Relaxed structures: I41/amd Sn(100) on I4/m Nb5Te4(110)

6 cells of Sn(100) on 4 of Nb5Te4(110), with [001] along [1-13]; the film is strained by +1.0% and −4.4% in the plane and +1.3% along its normal. The learned potential PET-MAD placed the film on the substrate, for up to three pairs of terminations. DFT then relaxed up to 6 Å on each side of the interface, with the rest of the substrate held and the rest of the film rigid, and the same atoms of each slab alone.

The interface (Nb40Sn48Te32), relaxed in r2SCAN+rVV10:
120
Lattice="5.527 7.309 0 -9.2116 7.309 0 0 0 38.4" pbc="T T F"
Te -1.842 1.659 7.217
Te -7.369 8.968 7.217
Te -3.685 8.968 7.217
Te 0 8.968 7.217
Nb -5.529 6.927 7.915
Nb -1.844 6.927 7.915
Nb 1.84 6.927 7.915
Nb -3.687 14.236 7.915
Te -3.686 4.812 7.979
Te -0.001 4.812 7.979
Te -5.528 12.121 7.979
Te -1.843 12.121 7.979
Nb 0 2.356 9.337
Nb -5.527 9.665 9.337
Nb -1.843 9.665 9.337
Nb 1.842 9.665 9.337
Nb -7.369 7.412 9.858
Nb -3.685 7.412 9.858
Nb 0 7.412 9.858
Nb 3.685 7.412 9.858
Nb -5.526 5.101 10.193
Nb -1.841 5.101 10.193
Nb 1.843 5.101 10.193
Nb -3.683 12.41 10.193
Te -1.842 2.594 11.495
Te 1.842 2.594 11.495
Te -3.684 9.903 11.495
Te 0 9.903 11.495
Nb 0 0.502 12
Nb -5.527 7.811 12
Nb -1.842 7.811 12
Nb 1.842 7.811 12
Te -3.685 5.667 12.281
Te 0 5.667 12.281
Te 3.685 5.667 12.281
Te -1.842 12.976 12.281
Te 0 1.642 14.531
Te -5.527 8.95 14.531
Te -1.842 8.95 14.531
Te 1.842 8.95 14.531
Nb -7.369 6.807 14.812
Nb -3.685 6.807 14.812
Nb 0 6.807 14.812
Nb 3.685 6.807 14.812
Te -5.531 4.723 15.334
Te 1.84 4.721 15.313
Te -1.849 4.742 15.463
Te -3.676 12.061 15.452
Nb -1.803 2.171 16.613
Nb -7.397 9.532 16.594
Nb -3.631 9.507 16.583
Nb -0.038 9.537 16.605
Nb 1.829 7.25 16.997
Nb -5.57 7.257 17.005
Nb -1.834 7.256 17.014
Nb -3.654 14.569 17.035
Nb -3.822 5.033 17.538
Nb 0.113 4.997 17.512
Nb 3.572 5.019 17.496
Nb -1.74 12.276 17.533
Te -5.509 9.843 18.716
Te 0.031 2.509 18.798
Te -1.838 9.774 18.828
Te 1.825 9.831 18.772
Nb -3.745 7.69 19.075
Nb 0.048 7.687 19.094
Nb 3.655 7.73 19.091
Nb -7.307 7.745 19.169
Te -1.845 5.641 19.529
Te -3.691 12.961 19.545
Te -5.557 5.637 19.697
Te 1.858 5.626 19.667
Sn -1.413 1.256 21.892
Sn -6.604 8.968 21.878
Sn -3.823 7.647 22.077
Sn -0.041 7.819 22.066
Sn -2.048 10.094 22.632
Sn -4.78 11.294 22.569
Sn 0.461 3.616 22.689
Sn -1.913 5.378 22.719
Sn -2.851 13.923 22.686
Sn -5.693 5.146 22.756
Sn 2.419 6.188 22.841
Sn 1.787 10.216 22.768
Sn -0.603 7.109 25.076
Sn -7.089 8.279 25.072
Sn -3.373 8.304 25.076
Sn -0.592 2.258 25.289
Sn -5.233 10.669 25.416
Sn -2.484 4.604 25.54
Sn 1.275 4.74 25.45
Sn 3.184 7.196 25.516
Sn 1.201 9.47 25.525
Sn -1.499 10.754 25.496
Sn -3.383 13.109 25.547
Sn -5.194 5.949 25.563
Sn -1.063 1.583 28.412
Sn 0.779 4.019 28.412
Sn -5.669 5.238 28.412
Sn -1.949 5.308 28.415
Sn 2.622 6.456 28.412
Sn -3.826 7.674 28.412
Sn -0.107 7.744 28.415
Sn -6.555 8.962 28.415
Sn -1.984 10.11 28.412
Sn 1.735 10.18 28.415
Sn -4.713 11.398 28.415
Sn -2.87 13.835 28.415
Sn -0.599 2.239 31.317
Sn -2.437 4.653 31.32
Sn 1.243 4.675 31.317
Sn -5.205 5.894 31.317
Sn -0.595 7.089 31.32
Sn 3.085 7.112 31.317
Sn -7.043 8.307 31.32
Sn -3.363 8.33 31.317
Sn 1.248 9.526 31.32
Sn -5.2 10.744 31.32
Sn -1.521 10.766 31.317
Sn -3.358 13.18 31.32

The strained slab of I41/amd Sn(100) alone (Sn48), relaxed in r2SCAN+rVV10:
48
Lattice="5.527 7.309 0 -9.2116 7.309 0 0 0 22.4" pbc="T T F"
Sn -1.354 1.253 6.937
Sn -3.579 3.176 6.938
Sn 0.488 3.689 6.938
Sn -5.96 4.907 6.936
Sn -1.737 5.612 6.937
Sn 2.329 6.124 6.938
Sn -8.185 6.831 6.937
Sn -4.118 7.343 6.937
Sn 0.106 8.05 6.937
Sn -6.343 9.267 6.936
Sn -2.276 9.779 6.936
Sn -4.5 11.704 6.936
Sn -0.511 2.366 9.636
Sn -2.579 4.499 9.636
Sn 1.331 4.802 9.638
Sn -5.117 6.02 9.635
Sn -0.736 6.935 9.636
Sn 3.173 7.239 9.636
Sn -7.184 8.153 9.636
Sn -3.275 8.456 9.637
Sn 1.106 9.371 9.638
Sn -5.342 10.59 9.636
Sn -1.433 10.893 9.635
Sn -3.5 13.026 9.638
Sn -1.095 1.565 12.65
Sn 0.747 4.001 12.65
Sn -5.701 5.22 12.65
Sn -1.981 5.29 12.653
Sn 2.589 6.438 12.65
Sn -3.859 7.656 12.65
Sn -0.139 7.726 12.653
Sn -6.587 8.944 12.653
Sn -2.016 10.092 12.65
Sn 1.703 10.162 12.653
Sn -4.745 11.38 12.653
Sn -2.902 13.817 12.653
Sn -0.631 2.221 15.556
Sn -2.469 4.635 15.558
Sn 1.211 4.657 15.556
Sn -5.237 5.875 15.556
Sn -0.627 7.071 15.558
Sn 3.053 7.094 15.556
Sn -7.075 8.289 15.558
Sn -3.395 8.312 15.556
Sn 1.216 9.508 15.558
Sn -5.232 10.726 15.558
Sn -1.553 10.748 15.556
Sn -3.39 13.162 15.558
